Relaxed structures: Pm-3m YZn(110) on Pnma SrCO3(101)

3 cells of YZn(110) on 1 of SrCO3(101), with [1-10] along [010]; the film is strained by +1.7% and −3.6% in the plane and +1.1% along its normal. The learned potential PET-MAD placed the film on the substrate, for up to three pairs of terminations. DFT then relaxed up to 6 Å on each side of the interface, with the rest of the substrate held and the rest of the film rigid, and the same atoms of each slab alone.

The interface (16 C, 48 O, 16 Sr, 15 Y and 15 Zn atoms), relaxed in r2SCAN+rVV10:
110
Lattice="5.1074 0 0 0 10.2787 0 0 0 44.8" pbc="T T F"
O 2.699 10.059 7.086
O 4.949 10.053 7.091
C 3.825 0.295 7.408
Sr 1.27 1.914 7.569
O 0.164 4.204 7.914
O 2.385 4.184 7.94
O 3.827 1.422 8.068
C 1.277 4.77 8.189
Sr 1.274 8.334 8.226
O 1.282 5.925 8.797
O 3.829 7.765 8.926
Sr 3.829 5.321 9.709
C 3.829 8.764 9.73
O 1.277 1.886 10.004
O 2.717 9.292 10.11
O 4.94 9.289 10.114
C 1.278 3.012 10.637
Sr 3.83 1.368 10.669
O 2.391 3.546 10.986
O 0.164 3.553 10.974
O 2.717 6.633 11.863
O 4.944 6.63 11.868
C 3.831 7.151 12.248
Sr 1.277 8.806 12.197
O 0.158 0.875 12.734
O 2.395 0.875 12.734
O 3.831 8.241 12.939
Sr 1.277 4.817 13.007
C 1.277 1.408 13.107
O 3.831 4.31 13.789
O 1.277 2.426 13.9
C 3.831 5.328 14.582
Sr 3.831 1.919 14.682
O 1.277 8.774 14.75
O 2.712 5.861 14.955
O 4.949 5.861 14.955
C 1.277 9.864 15.441
Sr 3.831 8.209 15.492
O 0.158 0.116 15.816
O 2.395 0.116 15.816
O 2.712 3.217 16.71
O 4.949 3.217 16.71
Sr 1.277 5.403 17.034
C 3.831 3.748 17.086
O 0.158 7.751 17.572
O 2.395 7.751 17.572
Sr 1.277 1.415 17.844
O 3.831 4.838 17.776
C 1.277 8.283 17.945
O 3.831 0.907 18.626
O 1.277 9.302 18.737
C 3.831 1.925 19.419
Sr 3.831 8.794 19.519
O 1.277 5.37 19.587
O 2.712 2.458 19.792
O 4.949 2.458 19.792
Sr 3.823 4.809 20.342
C 1.274 6.454 20.281
O 0.162 6.994 20.639
O 2.389 6.973 20.672
O 4.954 10.063 21.544
O 2.72 10.067 21.564
C 3.841 0.326 21.899
Sr 1.277 2.023 21.86
O 0.193 4.415 22.326
O 3.849 1.442 22.539
O 2.415 4.322 22.496
Sr 1.281 8.27 22.715
C 1.289 4.888 22.789
O 3.848 7.777 23.491
O 1.276 5.891 23.598
O 1.407 1.963 24.412
Sr 3.816 5.466 24.419
C 3.854 8.708 24.377
O 4.971 9.246 24.733
O 2.72 9.196 24.783
Sr 3.808 1.317 25.039
O 5.042 3.498 25.03
C 1.088 2.983 25.136
O 1.95 3.446 26
Y 1.41 8.845 26.813
Zn 4.045 6.924 27.576
Y 1.516 5.347 27.674
Zn 4.138 0.357 27.92
Y 1.571 1.884 28.004
Zn 4.138 3.62 28.086
Zn 1.46 7.177 30.07
Y 4.006 8.755 30.086
Zn 1.441 0.012 30.187
Zn 1.47 3.721 30.256
Y 4.028 5.401 30.292
Y 4.041 1.92 30.424
Zn 4.048 0.221 32.793
Y 1.494 1.934 32.793
Zn 4.048 3.647 32.793
Y 1.494 5.361 32.793
Zn 4.048 7.074 32.793
Y 1.494 8.787 32.793
Y 4.048 1.935 35.31
Y 4.048 5.361 35.31
Y 4.048 8.787 35.31
Zn 1.499 0.222 35.352
Zn 1.499 3.648 35.352
Zn 1.499 7.074 35.352
Zn 4.048 0.218 37.813
Y 1.497 1.929 37.827
Zn 4.048 3.644 37.813
Y 1.497 5.355 37.827
Zn 4.048 7.07 37.813
Y 1.497 8.781 37.827

The slab of Pnma SrCO3(101) alone (16 C, 48 O and 16 Sr atoms), relaxed in r2SCAN+rVV10:
80
Lattice="5.1074 0 0 0 10.2787 0 0 0 32" pbc="T T F"
O 2.699 10.059 6.824
O 4.949 10.053 6.828
C 3.825 0.295 7.145
Sr 1.27 1.914 7.306
O 0.164 4.204 7.651
O 2.385 4.184 7.677
O 3.827 1.422 7.805
C 1.277 4.77 7.926
Sr 1.274 8.334 7.963
O 1.282 5.925 8.535
O 3.829 7.765 8.663
Sr 3.829 5.321 9.446
C 3.829 8.764 9.468
O 1.277 1.886 9.741
O 2.717 9.292 9.848
O 4.94 9.289 9.852
Sr 3.83 1.368 10.406
C 1.278 3.012 10.374
O 2.391 3.546 10.723
O 0.164 3.553 10.711
O 2.717 6.633 11.6
O 4.944 6.63 11.605
Sr 1.277 8.806 11.934
C 3.831 7.151 11.986
O 0.158 0.875 12.472
O 2.395 0.875 12.472
Sr 1.277 4.817 12.744
O 3.831 8.241 12.676
C 1.277 1.408 12.845
O 3.831 4.31 13.526
O 1.277 2.426 13.637
C 3.831 5.328 14.319
Sr 3.831 1.919 14.419
O 1.277 8.774 14.487
O 2.712 5.861 14.692
O 4.949 5.861 14.692
Sr 3.831 8.209 15.229
C 1.277 9.864 15.178
O 0.158 0.116 15.553
O 2.395 0.116 15.553
O 2.712 3.217 16.448
O 4.949 3.217 16.448
C 3.831 3.748 16.823
Sr 1.277 5.403 16.772
O 0.158 7.751 17.309
O 2.395 7.751 17.309
O 3.831 4.838 17.514
Sr 1.277 1.415 17.581
C 1.277 8.283 17.682
O 3.831 0.907 18.363
O 1.277 9.302 18.474
C 3.831 1.925 19.156
O 1.277 5.37 19.324
Sr 3.831 8.794 19.256
O 2.712 2.458 19.529
O 4.949 2.458 19.529
Sr 3.831 4.81 20.048
C 1.277 6.449 20.035
O 0.163 6.971 20.415
O 2.392 6.97 20.416
O 2.717 10.061 21.284
O 4.946 10.06 21.284
C 3.832 0.32 21.628
Sr 1.278 1.968 21.594
O 0.165 4.322 22.14
O 2.393 4.321 22.141
O 3.832 1.447 22.261
C 1.279 4.845 22.525
Sr 1.278 8.288 22.559
O 1.28 5.841 23.334
O 3.833 7.69 23.448
Sr 3.833 5.279 24.032
C 3.832 8.838 24.068
O 1.279 1.911 24.179
O 2.721 9.414 24.339
O 4.944 9.413 24.341
Sr 3.833 1.412 24.701
C 1.279 3.038 24.845
O 0.152 3.553 25.165
O 2.406 3.553 25.166

The strained slab of Pm-3m YZn(110) alone (15 Y and 15 Zn atoms), relaxed in r2SCAN+rVV10:
30
Lattice="5.1074 0 0 0 10.2787 0 0 0 24" pbc="T T F"
Zn 4.003 0.217 6.982
Y 1.451 1.929 6.96
Zn 4.003 3.641 6.988
Y 1.451 5.357 6.961
Zn 4.004 7.065 6.985
Y 1.454 8.783 6.961
Zn 1.453 0.214 9.439
Zn 1.448 3.641 9.438
Zn 1.453 7.07 9.44
Y 4.001 1.921 9.49
Y 3.999 5.349 9.493
Y 4.003 8.773 9.489
Zn 3.996 0.217 12.006
Y 1.442 1.93 12.006
Zn 3.996 3.643 12.006
Y 1.442 5.356 12.006
Zn 3.996 7.069 12.006
Y 1.442 8.782 12.006
Y 3.997 1.93 14.523
Y 3.997 5.357 14.523
Y 3.997 8.783 14.523
Zn 1.447 0.217 14.565
Zn 1.447 3.643 14.565
Zn 1.447 7.069 14.565
Zn 3.996 0.213 17.026
Y 1.446 1.925 17.04
Zn 3.996 3.64 17.026
Y 1.446 5.351 17.04
Zn 3.996 7.066 17.026
Y 1.446 8.777 17.04
